Relaxed point defects in Ti4B2O11 (P2/c)

Each is one defect in a periodic cell, named by the atoms that it adds and removes. Nearby atoms may have rearranged, and its site needn't be the most stable one. Unless it was free, the lattice is the bulk crystal's, which may come from another functional.

One O vacancy (B12O65Ti24, charge +2), relaxed in r2SCAN:
101
Lattice="8.9278 0 0.0083 0 8.9293 0 -0.4719 0 12.9713" pbc="T T T"
O 7.428 1.482 0.279
O 7.374 4.448 0.276
O 7.405 7.418 0.272
B 4.021 0 0.485
O 5.253 8.896 1.009
O 2.921 0.016 1.324
O 5.274 2.894 1.3
O 5.243 5.9 1.3
Ti 7.103 2.963 1.499
Ti 7.064 5.918 1.503
Ti 7.016 8.902 1.546
O 2.889 2.997 1.629
O 0.325 0.015 1.73
Ti 1.518 1.461 1.699
O 0.342 2.95 1.704
Ti 1.471 4.45 1.718
O 0.312 5.961 1.712
O 2.867 5.979 1.654
Ti 1.445 7.423 1.683
B 4.194 3.238 2.024
B 4.172 6.243 2.057
O 7.025 1.433 2.824
O 7.139 4.448 2.807
O 7.073 7.464 2.811
O 4.346 3.869 3.246
O 4.347 6.892 3.246
O 1.667 1.43 3.667
O 1.554 4.446 3.685
O 1.62 7.461 3.682
B 4.522 6.243 4.435
B 4.497 3.238 4.468
O 8.368 0.016 4.76
Ti 7.174 1.459 4.793
O 8.351 2.949 4.787
Ti 7.223 4.448 4.774
O 5.827 5.982 4.839
O 8.381 5.961 4.781
Ti 7.25 7.424 4.805
O 5.802 3 4.864
Ti 1.674 8.902 4.944
Ti 1.587 2.966 4.995
Ti 1.629 5.917 4.989
O 5.771 0.02 5.169
O 3.418 2.889 5.191
O 3.45 5.895 5.189
O 3.438 8.892 5.484
B 4.67 0.002 6.006
O 1.264 1.481 6.212
O 1.319 4.447 6.218
O 1.285 7.415 6.22
O 7.147 1.509 6.805
O 7.127 4.485 6.771
O 7.185 7.438 6.792
O 4.893 8.905 7.46
O 4.98 3.062 7.765
O 4.994 6.068 7.798
Ti 6.812 3.002 7.966
Ti 6.832 5.99 7.979
O 2.591 0.017 8.091
Ti 7.078 0.027 8.085
Ti 1.23 1.522 8.127
O 2.612 2.969 8.139
Ti 1.24 7.39 8.134
O 0.054 2.967 8.221
Ti 1.197 4.451 8.239
O 0.065 5.949 8.222
O 2.627 5.96 8.153
O 0.06 8.924 8.22
B 3.884 8.743 8.446
B 3.924 2.751 8.531
B 3.936 5.693 8.529
O 6.833 1.466 9.299
O 6.877 4.474 9.301
O 6.854 7.48 9.305
O 4.11 2.097 9.732
O 4.11 5.027 9.731
O 4.111 8.312 9.732
O 1.388 1.464 10.162
O 1.345 4.472 10.161
O 1.367 7.478 10.158
B 4.297 2.751 10.933
B 4.285 5.693 10.934
B 4.337 8.743 11.017
O 8.168 2.968 11.241
Ti 7.025 4.45 11.224
O 8.156 5.948 11.241
O 8.16 8.924 11.243
Ti 6.993 1.524 11.332
O 5.609 2.971 11.323
O 5.594 5.961 11.309
Ti 6.982 7.387 11.324
Ti 1.143 0.029 11.373
O 5.63 0.02 11.371
Ti 1.408 3.002 11.497
Ti 1.389 5.992 11.481
O 3.241 3.058 11.702
O 3.227 6.065 11.667
O 3.328 8.902 12.002
O 1.074 1.507 12.659
O 1.094 4.484 12.693
O 1.035 7.436 12.672

One O vacancy (B12O65Ti24, charge +3, atomic moments summing to 0.9 μB), loosely relaxed in r2SCAN:
101
Lattice="8.9278 0 0.0083 0 8.9293 0 -0.4719 0 12.9713" pbc="T T T"
O 7.418 1.485 0.283
O 7.371 4.459 0.28
O 7.411 7.417 0.276
B 4.015 8.921 0.485
O 5.242 8.884 1.018
O 2.914 0.004 1.333
O 5.263 2.897 1.297
O 5.268 5.899 1.332
Ti 7.092 2.957 1.493
Ti 7.157 5.916 1.503
Ti 7.009 8.9 1.538
O 2.881 2.997 1.637
O 0.318 0.022 1.734
Ti 1.52 1.467 1.704
O 0.331 2.944 1.702
Ti 1.445 4.433 1.718
O 0.305 5.966 1.718
O 2.868 5.97 1.66
Ti 1.433 7.461 1.682
B 4.186 3.235 2.024
B 4.165 6.195 2.023
O 7.016 1.436 2.824
O 7.153 4.449 2.812
O 7.07 7.47 2.819
O 4.347 3.872 3.245
O 4.352 6.842 3.243
O 1.675 1.433 3.666
O 1.537 4.445 3.68
O 1.619 7.469 3.674
B 4.505 3.236 4.467
B 4.532 6.198 4.464
O 8.373 0.022 4.758
Ti 7.169 1.463 4.787
O 8.361 2.942 4.79
Ti 7.245 4.428 4.773
O 5.825 5.973 4.837
O 8.388 5.964 4.775
Ti 7.261 7.458 4.81
O 5.81 3 4.858
Ti 1.599 2.957 4.997
Ti 1.533 5.915 4.985
Ti 1.684 8.902 4.952
O 3.424 5.901 5.146
O 5.778 0.007 5.159
O 3.428 2.895 5.192
O 3.45 8.881 5.474
B 4.677 8.922 6.008
O 1.273 1.483 6.208
O 1.324 4.458 6.21
O 1.28 7.415 6.214
O 7.142 1.507 6.797
O 7.125 4.49 6.758
O 7.184 7.436 6.783
O 4.896 8.903 7.457
O 4.978 3.063 7.759
O 4.989 6.066 7.788
Ti 6.807 2.998 7.957
Ti 6.827 5.993 7.977
O 2.591 0.017 8.088
Ti 7.079 0.032 8.091
Ti 1.23 1.528 8.132
O 2.609 2.975 8.14
Ti 1.241 7.393 8.146
O 0.054 2.971 8.215
O 0.064 5.953 8.224
O 2.623 5.963 8.153
O 0.059 8.928 8.218
Ti 1.194 4.457 8.266
B 3.884 8.744 8.445
B 3.921 2.757 8.53
B 3.932 5.698 8.527
O 6.833 1.471 9.296
O 6.878 4.475 9.291
O 6.852 7.481 9.3
O 4.11 2.108 9.733
O 4.109 5.037 9.732
O 4.11 8.318 9.732
O 1.389 1.469 10.168
O 1.345 4.473 10.173
O 1.37 7.479 10.163
B 4.299 2.757 10.935
B 4.289 5.697 10.936
B 4.337 8.744 11.018
O 8.168 2.971 11.248
Ti 7.027 4.455 11.198
O 8.158 5.952 11.24
O 8.162 8.927 11.246
Ti 6.991 1.527 11.328
O 5.612 2.977 11.323
O 5.598 5.964 11.308
Ti 6.98 7.392 11.313
Ti 1.143 0.032 11.37
O 5.63 0.02 11.374
Ti 1.416 2.998 11.509
Ti 1.396 5.996 11.486
O 3.243 3.059 11.708
O 3.232 6.063 11.678
O 3.324 8.9 12.007
O 1.08 1.505 12.667
O 1.096 4.489 12.705
O 1.037 7.434 12.682

One Ti vacancy (B12O66Ti23, charge -4), loosely relaxed in r2SCAN:
101
Lattice="8.9278 0 0.0083 0 8.9293 0 -0.4719 0 12.9713" pbc="T T T"
O 7.324 7.443 0.245
O 7.285 1.52 0.263
O 7.316 4.438 0.257
O 5.25 5.865 1.299
O 5.241 8.835 1.282
O 5.219 2.973 1.547
Ti 7.101 5.923 1.487
Ti 7.071 8.902 1.492
Ti 7.063 2.956 1.556
O 0.245 6 1.581
O 2.859 5.959 1.552
O 0.248 8.925 1.607
O 2.864 8.881 1.591
O 0.251 2.986 1.689
O 2.83 2.992 1.683
Ti 1.419 4.486 1.733
Ti 1.438 7.471 1.741
Ti 1.436 1.504 1.803
B 4.153 0.213 2.038
B 4.142 6.187 1.997
B 4.076 3.137 2.266
O 7.159 1.484 2.799
O 7.163 4.52 2.804
O 7.083 7.459 2.786
O 4.317 0.923 3.173
O 4.282 6.802 3.217
O 1.476 4.683 3.519
O 1.556 1.27 3.556
O 4.108 3.646 3.551
O 1.495 7.409 3.617
B 4.469 6.211 4.456
B 4.395 0.649 4.618
B 4.679 2.931 4.582
O 5.839 0.173 4.838
Ti 7.359 1.531 4.789
O 8.423 3.04 4.768
O 6.003 3.128 4.825
Ti 7.378 4.502 4.778
O 8.346 6.094 4.793
Ti 7.093 7.538 4.766
O 8.379 8.927 4.788
Ti 1.674 0.008 4.947
Ti 1.581 5.842 4.941
O 5.787 6.051 4.851
O 3.449 8.634 5.086
O 3.427 5.799 5.193
O 4.1 1.927 5.256
O 1.319 7.421 6.229
O 1.316 1.287 6.293
O 1.228 4.635 6.299
O 7.178 1.539 6.786
O 7.172 4.533 6.784
O 7.115 7.499 6.786
O 5.049 0.09 7.849
O 5.056 3.084 7.818
O 5.048 6.038 7.847
Ti 6.905 0.072 8
Ti 1.257 1.491 8.049
Ti 6.913 3.049 7.994
Ti 6.905 6.019 7.986
O 2.67 2.98 8.086
Ti 1.235 4.472 8.088
Ti 1.227 7.448 8.116
O 0.072 2.978 8.177
O 0.052 5.985 8.249
O 2.669 5.955 8.161
O 0.057 8.911 8.235
O 2.672 8.903 8.167
B 3.959 2.724 8.505
B 3.957 5.688 8.55
B 3.964 8.651 8.552
O 6.907 1.535 9.31
O 6.918 4.49 9.314
O 6.908 7.478 9.315
O 4.095 2.044 9.709
O 4.116 4.987 9.742
O 4.127 7.956 9.746
O 1.329 1.499 10.175
O 1.329 4.478 10.166
O 1.334 7.45 10.165
B 4.263 2.718 10.91
B 4.276 5.682 10.932
B 4.278 8.656 10.933
O 5.584 0.001 11.301
O 8.125 0.015 11.287
Ti 6.981 1.505 11.275
O 5.572 2.975 11.286
O 8.124 2.976 11.281
Ti 6.99 4.474 11.267
O 5.585 5.947 11.301
O 8.125 5.952 11.28
Ti 7 7.455 11.257
Ti 1.363 3.033 11.44
Ti 1.368 0.082 11.465
Ti 1.371 6.018 11.452
O 3.228 0.092 11.664
O 3.222 3.059 11.669
O 3.227 6.041 11.669
O 1.088 1.512 12.678
O 1.066 4.481 12.661
O 1.07 7.463 12.659

One Ti vacancy (B12O66Ti23, charge -3, atomic moments summing to 0.9 μB), loosely relaxed in r2SCAN:
101
Lattice="8.9278 0 0.0083 0 8.9293 0 -0.4719 0 12.9713" pbc="T T T"
O 7.291 1.523 0.273
O 7.305 4.438 0.269
O 7.322 7.445 0.254
O 5.229 5.86 1.294
O 5.257 8.85 1.277
Ti 7.077 5.924 1.483
Ti 7.122 8.905 1.491
O 0.248 0.003 1.604
O 5.206 2.956 1.559
Ti 7.053 2.955 1.554
O 0.236 6.009 1.586
O 2.845 5.972 1.561
O 2.868 8.879 1.586
O 0.241 2.987 1.685
O 2.821 3.001 1.674
Ti 1.408 4.495 1.748
Ti 1.426 7.458 1.729
Ti 1.426 1.526 1.753
B 4.157 0.169 2.007
B 4.131 6.186 2.001
B 4.062 3.151 2.258
O 7.16 1.483 2.812
O 7.153 4.522 2.807
O 7.087 7.467 2.798
O 4.317 0.835 3.188
O 4.291 6.793 3.223
O 1.561 1.282 3.539
O 1.475 4.695 3.528
O 4.084 3.615 3.56
O 1.508 7.434 3.62
B 4.485 6.195 4.458
B 4.672 2.914 4.583
B 4.438 0.612 4.656
O 8.391 -0.001 4.784
Ti 7.36 1.548 4.792
O 8.424 3.038 4.768
O 5.994 3.117 4.831
Ti 7.373 4.502 4.78
O 8.36 6.094 4.788
Ti 7.121 7.508 4.758
Ti 1.556 0.064 4.937
O 5.832 0.161 4.861
O 5.805 6.041 4.851
Ti 1.6 5.847 4.981
O 3.439 8.605 5.021
O 3.448 5.783 5.199
O 4.11 1.891 5.257
O 1.332 7.438 6.222
O 1.341 1.297 6.285
O 1.228 4.631 6.3
O 7.179 1.538 6.779
O 7.173 4.535 6.78
O 7.119 7.502 6.776
O 5.046 0.089 7.84
O 5.057 3.084 7.812
O 5.049 6.04 7.846
Ti 6.902 0.067 7.994
Ti 6.908 3.046 7.993
Ti 6.901 6.021 7.987
Ti 1.26 1.502 8.074
O 2.669 2.982 8.091
Ti 1.235 4.481 8.092
Ti 1.233 7.458 8.121
O 0.079 2.976 8.174
O 0.056 5.995 8.24
O 2.668 5.962 8.164
O 0.063 8.923 8.224
O 2.673 8.91 8.172
B 3.961 2.728 8.507
B 3.957 5.693 8.551
B 3.966 8.656 8.555
O 6.91 1.536 9.307
O 6.921 4.491 9.31
O 6.912 7.485 9.314
O 4.1 2.048 9.71
O 4.117 4.991 9.742
O 4.133 7.962 9.748
O 1.324 1.51 10.167
O 1.322 4.486 10.16
O 1.331 7.461 10.164
B 4.265 2.72 10.912
B 4.275 5.684 10.934
B 4.279 8.66 10.938
O 5.585 0.006 11.309
O 8.125 0.017 11.292
Ti 6.982 1.508 11.265
O 5.573 2.976 11.292
O 8.126 2.979 11.289
Ti 6.99 4.477 11.262
O 5.584 5.949 11.306
O 8.124 5.956 11.287
Ti 6.998 7.458 11.251
Ti 1.373 0.062 11.447
Ti 1.368 3.041 11.446
Ti 1.373 6.004 11.456
O 3.223 0.093 11.665
O 3.22 3.06 11.669
O 3.222 6.04 11.67
O 1.093 1.512 12.679
O 1.067 4.489 12.667
O 1.073 7.468 12.662

One B vacancy (B11O66Ti24, charge -3), loosely relaxed in r2SCAN:
101
Lattice="8.9278 0 0.0083 0 8.9293 0 -0.4719 0 12.9713" pbc="T T T"
O 7.396 1.508 0.231
O 7.387 4.454 0.242
O 7.4 7.378 0.236
O 5.306 2.964 1.258
O 5.272 5.91 1.3
O 5.353 8.868 1.317
Ti 7.142 2.948 1.49
Ti 7.111 5.923 1.51
Ti 6.976 8.909 1.54
O 2.905 2.994 1.606
O 2.881 5.974 1.632
O 0.299 0.035 1.688
Ti 1.648 1.397 1.739
O 0.323 3.011 1.683
Ti 1.425 4.469 1.729
O 0.297 5.927 1.684
Ti 1.484 7.549 1.715
O 2.752 8.901 1.74
B 4.215 3.243 2.003
B 4.175 6.243 2.027
O 7.161 1.554 2.833
O 7.138 4.46 2.819
O 7.152 7.359 2.836
O 4.367 3.87 3.226
O 4.344 6.845 3.253
O 1.553 1.503 3.716
O 4.429 1.549 3.679
O 1.548 4.462 3.708
O 1.481 7.398 3.71
B 4.498 2.88 4.27
B 4.481 6.193 4.447
B 4.532 0.446 4.463
Ti 7.247 1.535 4.74
Ti 7.214 7.441 4.743
O 5.812 -0.001 4.773
O 8.372 0.001 4.8
O 8.375 3.009 4.832
Ti 7.144 4.447 4.761
O 8.347 5.956 4.84
O 5.85 3.001 4.891
O 5.783 5.953 4.876
Ti 1.596 8.9 4.938
Ti 1.663 2.969 5.02
Ti 1.564 5.919 4.977
O 3.422 8.822 5.03
O 3.413 3.008 5.234
O 3.393 5.902 5.193
O 1.329 1.441 6.247
O 1.321 7.44 6.243
O 1.287 4.462 6.258
O 7.132 1.491 6.776
O 7.135 4.484 6.793
O 7.119 7.461 6.773
O 5.006 0.074 7.796
O 5.008 3.045 7.807
O 5.004 6.025 7.806
Ti 6.858 0.037 8.014
Ti 6.854 3.003 7.972
Ti 6.853 6.007 7.982
O 2.636 2.943 8.149
Ti 1.223 1.466 8.174
O 0.073 2.947 8.195
Ti 1.211 4.448 8.197
O 0.071 5.939 8.204
O 2.635 5.919 8.151
Ti 1.228 7.423 8.173
O 0.076 8.905 8.202
O 2.645 8.893 8.156
B 3.94 2.686 8.531
B 3.939 5.66 8.529
B 3.949 8.641 8.534
O 6.897 1.491 9.294
O 6.899 4.463 9.298
O 6.897 7.447 9.291
O 4.106 1.997 9.724
O 4.107 4.971 9.722
O 4.124 7.957 9.729
O 1.32 1.486 10.157
O 1.317 4.466 10.155
O 1.325 7.445 10.154
B 4.278 2.689 10.917
B 4.277 5.661 10.916
B 4.284 8.637 10.929
O 8.152 2.957 11.249
O 8.15 5.923 11.241
Ti 6.999 1.466 11.312
O 5.579 2.95 11.292
Ti 6.997 4.441 11.257
O 5.578 5.918 11.295
Ti 7.001 7.416 11.329
O 5.585 8.896 11.314
O 8.148 8.907 11.258
Ti 1.367 0.041 11.459
Ti 1.36 3.012 11.491
Ti 1.36 5.998 11.479
O 3.208 0.06 11.645
O 3.207 3.049 11.639
O 3.207 6.019 11.639
O 1.105 1.502 12.676
O 1.089 4.484 12.669
O 1.074 7.455 12.675

One B vacancy (B11O66Ti24, charge -2, atomic moments summing to 0.9 μB), loosely relaxed in r2SCAN:
101
Lattice="8.9278 0 0.0083 0 8.9293 0 -0.4719 0 12.9713" pbc="T T T"
O 7.39 1.532 0.243
O 7.374 7.384 0.245
O 7.377 4.447 0.252
O 5.322 2.931 1.333
O 5.247 5.9 1.296
O 5.33 8.901 1.293
Ti 7.31 2.942 1.503
Ti 7.082 5.927 1.502
Ti 6.958 8.916 1.529
O 2.888 2.983 1.597
O 2.869 5.96 1.648
O 0.286 0.032 1.689
Ti 1.63 1.372 1.738
O 0.318 3.012 1.692
Ti 1.438 4.512 1.738
O 0.285 5.926 1.681
Ti 1.472 7.542 1.727
O 2.742 8.892 1.737
B 4.179 3.182 1.969
B 4.167 6.25 2.032
O 7.17 1.544 2.832
O 7.142 4.465 2.822
O 7.137 7.368 2.829
O 4.392 3.826 3.196
O 4.342 6.856 3.251
O 1.557 1.503 3.707
O 4.431 1.521 3.682
O 1.546 4.468 3.691
O 1.485 7.402 3.703
B 4.527 2.819 4.288
B 4.538 0.421 4.475
B 4.486 6.213 4.452
Ti 7.216 7.451 4.735
O 8.384 0.002 4.797
Ti 7.265 1.526 4.751
O 8.385 3.009 4.821
Ti 7.162 4.465 4.764
O 8.351 5.958 4.831
O 5.823 8.92 4.783
O 5.859 2.993 4.869
O 5.788 5.958 4.867
Ti 1.631 2.967 5.006
Ti 1.569 5.931 4.998
O 3.433 8.804 5.048
Ti 1.605 8.895 4.956
O 3.419 3.051 5.174
O 3.4 5.899 5.187
O 1.349 1.458 6.231
O 1.289 4.457 6.243
O 1.325 7.44 6.24
O 7.134 1.497 6.768
O 7.134 4.483 6.783
O 7.121 7.461 6.77
O 5.007 0.075 7.794
O 5.011 3.041 7.803
O 5.005 6.027 7.805
Ti 6.855 0.03 7.993
Ti 6.853 3.011 7.976
Ti 6.849 6.001 7.984
O 2.639 2.95 8.144
O 2.634 5.923 8.148
Ti 1.227 1.471 8.194
O 0.075 2.949 8.189
Ti 1.215 4.45 8.203
O 0.073 5.939 8.198
Ti 1.225 7.426 8.196
O 0.078 8.913 8.192
O 2.644 8.898 8.152
B 3.941 2.691 8.531
B 3.937 5.664 8.529
B 3.948 8.645 8.534
O 6.901 1.494 9.295
O 6.898 4.466 9.297
O 6.899 7.451 9.292
O 4.102 2.006 9.727
O 4.103 4.976 9.722
O 4.12 7.964 9.729
O 1.316 1.49 10.159
O 1.314 4.464 10.155
O 1.317 7.448 10.16
B 4.273 2.693 10.921
B 4.271 5.663 10.917
B 4.281 8.644 10.929
Ti 6.994 1.47 11.276
O 5.574 2.955 11.299
O 8.146 2.96 11.254
Ti 6.99 4.444 11.258
O 5.573 5.92 11.298
O 8.143 5.927 11.253
Ti 6.994 7.419 11.314
O 5.582 8.907 11.313
O 8.141 8.913 11.273
Ti 1.368 0.041 11.476
Ti 1.358 3.015 11.493
Ti 1.356 5.99 11.483
O 3.205 0.062 11.65
O 3.2 6.018 11.642
O 3.206 3.046 11.652
O 1.097 1.506 12.684
O 1.082 4.481 12.681
O 1.073 7.451 12.679

One interstitial O atom (B12O67Ti24, charge -2), loosely relaxed in r2SCAN:
103
Lattice="8.9278 0 0.0083 0 8.9293 0 -0.4719 0 12.9713" pbc="T T T"
O 7.47 1.554 0.247
O 7.363 7.446 0.239
O 7.369 4.48 0.259
O 5.392 0.254 1.117
O 5.237 2.985 1.319
O 2.819 0.549 1.382
O 5.334 5.855 1.43
Ti 7.116 0.035 1.464
Ti 7.074 3.004 1.494
Ti 7.108 5.981 1.52
O 3.748 7.629 1.471
O 2.821 3.082 1.648
Ti 1.761 7.523 1.638
Ti 1.351 1.539 1.712
O 0.239 3.075 1.712
Ti 1.427 4.565 1.724
O 0.355 6.075 1.688
O 0.339 8.908 1.717
B 4.143 0.066 1.792
O 2.88 5.711 1.842
B 4.12 3.276 2.038
B 4.175 6.404 2.063
O 7.15 1.51 2.827
O 7.175 4.461 2.845
O 7.096 7.477 2.814
O 4.302 0.557 3.139
O 4.329 3.825 3.299
O 4.414 6.736 3.433
O 1.547 1.47 3.704
O 1.509 4.426 3.749
O 1.685 7.442 3.683
B 4.508 0.074 4.375
B 4.507 3.163 4.482
B 4.549 6.057 4.576
Ti 7.209 1.496 4.749
Ti 7.233 7.469 4.748
O 8.382 2.948 4.831
Ti 7.265 4.483 4.763
O 8.404 5.97 4.784
O 5.827 8.89 4.837
O 8.383 8.919 4.798
O 5.821 2.935 4.866
Ti 1.601 2.916 4.988
Ti 1.645 5.891 4.983
O 5.863 5.853 4.977
Ti 1.66 8.871 4.966
O 3.437 2.819 5.224
O 3.468 8.824 5.238
O 3.456 5.741 5.311
O 1.32 1.449 6.241
O 1.311 4.437 6.245
O 1.325 7.409 6.219
O 7.14 1.493 6.778
O 7.186 4.459 6.791
O 7.147 7.458 6.774
O 5.022 0.067 7.816
O 5.022 3.047 7.807
O 5.018 6.021 7.808
Ti 6.866 0.023 7.985
Ti 6.868 3.001 7.982
Ti 6.863 5.978 7.984
O 2.647 2.954 8.147
O 2.648 8.896 8.144
Ti 1.234 1.473 8.178
O 0.082 2.955 8.2
Ti 1.225 4.449 8.194
O 0.08 5.942 8.187
O 2.643 5.932 8.151
Ti 1.228 7.429 8.182
O 0.08 8.909 8.186
B 3.95 2.697 8.534
B 3.945 5.67 8.533
B 3.948 8.642 8.536
O 6.908 1.5 9.3
O 6.886 4.487 9.298
O 6.897 7.446 9.291
O 4.11 2.019 9.733
O 4.104 4.99 9.731
O 4.106 7.967 9.738
O 1.325 1.497 10.137
O 1.311 4.502 10.146
O 1.302 7.473 10.151
B 4.26 2.703 10.932
B 4.259 5.681 10.925
B 4.264 8.676 10.923
O 8.123 3.01 11.208
O 5.569 0.012 11.3
Ti 6.997 1.513 11.262
O 5.564 2.964 11.319
Ti 6.975 4.488 11.266
O 5.557 5.951 11.31
O 8.126 5.963 11.255
Ti 6.972 7.457 11.275
O 8.129 8.922 11.252
Ti 1.347 6.013 11.437
Ti 1.339 0.096 11.452
Ti 1.334 3.053 11.493
O 3.183 0.105 11.634
O 3.183 3.055 11.649
O 3.186 6.026 11.651
O 0.93 1.58 12.602
O 1.046 4.527 12.661
O 1.113 7.476 12.68

One interstitial O atom (B12O67Ti24, charge -1, atomic moments summing to 0.9 μB), loosely relaxed in r2SCAN:
103
Lattice="8.9278 0 0.0083 0 8.9293 0 -0.4719 0 12.9713" pbc="T T T"
O 7.458 1.526 0.263
O 7.364 4.469 0.266
O 7.319 7.476 0.275
O 5.391 0.306 1.219
O 5.224 2.984 1.322
O 2.812 0.529 1.375
O 5.324 5.824 1.435
O 3.761 7.602 1.397
Ti 7.055 2.978 1.483
Ti 7.091 5.951 1.513
Ti 7.32 8.917 1.526
Ti 1.76 7.482 1.638
B 4.1 0.021 1.734
Ti 1.382 1.585 1.728
O 0.235 3.073 1.699
O 2.81 3.071 1.66
Ti 1.409 4.562 1.733
O 0.358 6.084 1.673
O 0.323 8.92 1.719
O 2.87 5.712 1.858
B 4.116 3.282 2.044
B 4.174 6.398 2.049
O 7.166 1.503 2.828
O 7.181 4.449 2.846
O 7.129 7.459 2.823
O 4.336 0.555 3.085
O 4.324 3.839 3.298
O 4.414 6.775 3.411
O 1.546 1.48 3.682
O 1.501 4.424 3.743
O 1.675 7.456 3.66
B 4.547 0.047 4.351
B 4.51 3.174 4.481
B 4.557 6.077 4.549
Ti 7.224 1.493 4.767
O 8.386 2.948 4.835
Ti 7.259 4.465 4.755
O 8.415 5.955 4.792
Ti 7.265 7.438 4.778
O 5.845 8.885 4.81
O 8.397 8.919 4.797
O 5.826 2.936 4.853
O 5.873 5.87 4.947
Ti 1.609 2.92 5.002
Ti 1.656 5.884 4.992
Ti 1.634 8.87 4.961
O 3.443 2.819 5.219
O 3.473 8.845 5.153
O 3.469 5.751 5.285
O 1.326 1.446 6.23
O 1.325 4.438 6.238
O 1.346 7.416 6.203
O 7.133 1.493 6.775
O 7.172 4.461 6.791
O 7.148 7.462 6.77
O 5.019 0.064 7.81
O 5.021 3.049 7.814
O 5.021 6.024 7.812
Ti 6.858 0.032 7.99
Ti 6.861 3.005 7.993
Ti 6.861 5.972 7.975
O 2.645 8.904 8.142
Ti 1.232 1.478 8.182
O 0.08 2.961 8.191
O 2.642 2.958 8.153
Ti 1.226 4.456 8.203
O 0.079 5.948 8.177
O 2.642 5.937 8.152
Ti 1.23 7.436 8.196
O 0.078 8.912 8.177
B 3.945 2.7 8.54
B 3.944 5.675 8.536
B 3.944 8.649 8.537
O 6.903 1.496 9.304
O 6.889 4.493 9.3
O 6.893 7.451 9.304
O 4.107 2.023 9.739
O 4.103 4.998 9.737
O 4.102 7.98 9.743
O 1.315 1.501 10.14
O 1.297 4.51 10.149
O 1.293 7.476 10.149
B 4.254 2.707 10.939
B 4.253 5.686 10.932
B 4.252 8.682 10.93
O 8.113 3.006 11.221
Ti 6.959 7.455 11.246
O 5.553 0.016 11.322
Ti 6.984 1.509 11.269
O 5.559 2.966 11.328
Ti 6.968 4.484 11.267
O 5.552 5.954 11.322
O 8.113 5.97 11.283
O 8.118 8.918 11.262
Ti 1.342 6.014 11.446
Ti 1.328 0.098 11.456
Ti 1.331 3.052 11.494
O 3.171 0.104 11.647
O 3.175 3.056 11.656
O 3.177 6.029 11.658
O 0.929 1.58 12.616
O 1.048 4.529 12.669
O 1.096 7.485 12.687

One interstitial Ti atom (B12O66Ti25, charge +4), loosely relaxed in r2SCAN:
103
Lattice="8.9278 0 0.0083 0 8.9293 0 -0.4719 0 12.9713" pbc="T T T"
Ti 3.776 7.429 0.2
O 7.319 1.469 0.275
O 7.296 4.478 0.278
O 7.323 7.457 0.275
O 5.099 6.096 1.238
O 5.113 8.711 1.214
O 5.184 2.883 1.288
Ti 7.009 2.927 1.484
Ti 7.081 5.9 1.501
Ti 7.124 8.884 1.49
O 2.878 8.827 1.646
O 0.254 0.024 1.672
Ti 1.428 1.526 1.721
O 0.273 2.983 1.674
O 2.819 2.99 1.681
Ti 1.401 4.452 1.734
O 0.232 5.95 1.674
O 2.865 6.062 1.691
Ti 1.29 7.437 1.884
B 4.133 3.276 2.016
B 4.161 0.244 2.076
B 4.158 6.129 2.255
O 7.083 1.487 2.788
O 7.046 4.521 2.788
O 7.104 7.46 2.81
O 4.372 0.928 3.217
O 4.324 4.06 3.16
O 4.358 6.821 3.396
O 1.531 1.445 3.642
O 1.536 4.499 3.656
O 1.521 7.424 3.707
B 4.498 3.345 4.377
B 4.511 0.293 4.459
B 4.511 6.218 4.637
O 8.364 3.009 4.74
O 8.366 0.045 4.782
Ti 7.207 1.507 4.762
O 5.787 3.074 4.778
Ti 7.216 4.491 4.805
O 8.37 5.99 4.777
Ti 7.22 7.463 4.784
O 5.805 0.059 4.867
Ti 1.579 2.949 4.927
O 3.404 2.938 5.046
O 5.824 5.995 4.986
Ti 1.585 8.925 5.035
Ti 1.591 5.901 5.063
O 3.409 8.882 5.152
O 3.412 5.863 5.319
O 1.311 1.502 6.198
O 1.292 4.412 6.21
O 1.286 7.427 6.224
O 7.161 1.544 6.767
O 7.181 4.481 6.786
O 7.186 7.478 6.787
O 5.059 0.09 7.791
O 5.053 3.062 7.865
O 5.052 6.028 7.876
Ti 6.887 0.055 7.956
Ti 6.881 3.017 7.996
Ti 6.879 5.99 7.976
O 2.659 8.903 8.09
Ti 1.266 1.484 8.151
O 2.669 2.94 8.162
O 0.119 2.958 8.235
Ti 1.26 4.451 8.165
O 0.112 5.929 8.222
O 2.655 5.921 8.151
Ti 1.244 7.437 8.178
O 0.113 8.928 8.226
B 3.964 8.673 8.481
B 3.97 2.685 8.564
B 3.952 5.68 8.565
O 6.962 1.5 9.33
O 6.953 4.501 9.345
O 6.952 7.463 9.335
O 4.091 8.034 9.712
O 4.126 2.005 9.775
O 4.073 5.031 9.799
O 1.418 1.478 10.218
O 1.379 4.449 10.218
O 1.341 7.435 10.215
B 4.326 2.704 10.946
B 4.357 8.672 10.877
B 4.332 5.703 10.951
Ti 7.04 1.505 11.234
Ti 7.02 4.414 11.238
Ti 7.003 7.425 11.21
O 5.639 0.01 11.278
O 5.64 2.977 11.309
O 8.197 2.971 11.338
O 5.623 5.984 11.323
O 8.203 5.962 11.349
O 8.218 8.906 11.346
Ti 1.226 0.054 11.368
Ti 1.203 5.89 11.37
Ti 1.457 2.979 11.577
O 3.277 3.043 11.722
O 3.288 6.103 11.764
O 3.315 8.786 11.8
O 1.165 1.459 12.724
O 1.148 4.496 12.732
O 1.38 7.431 12.802
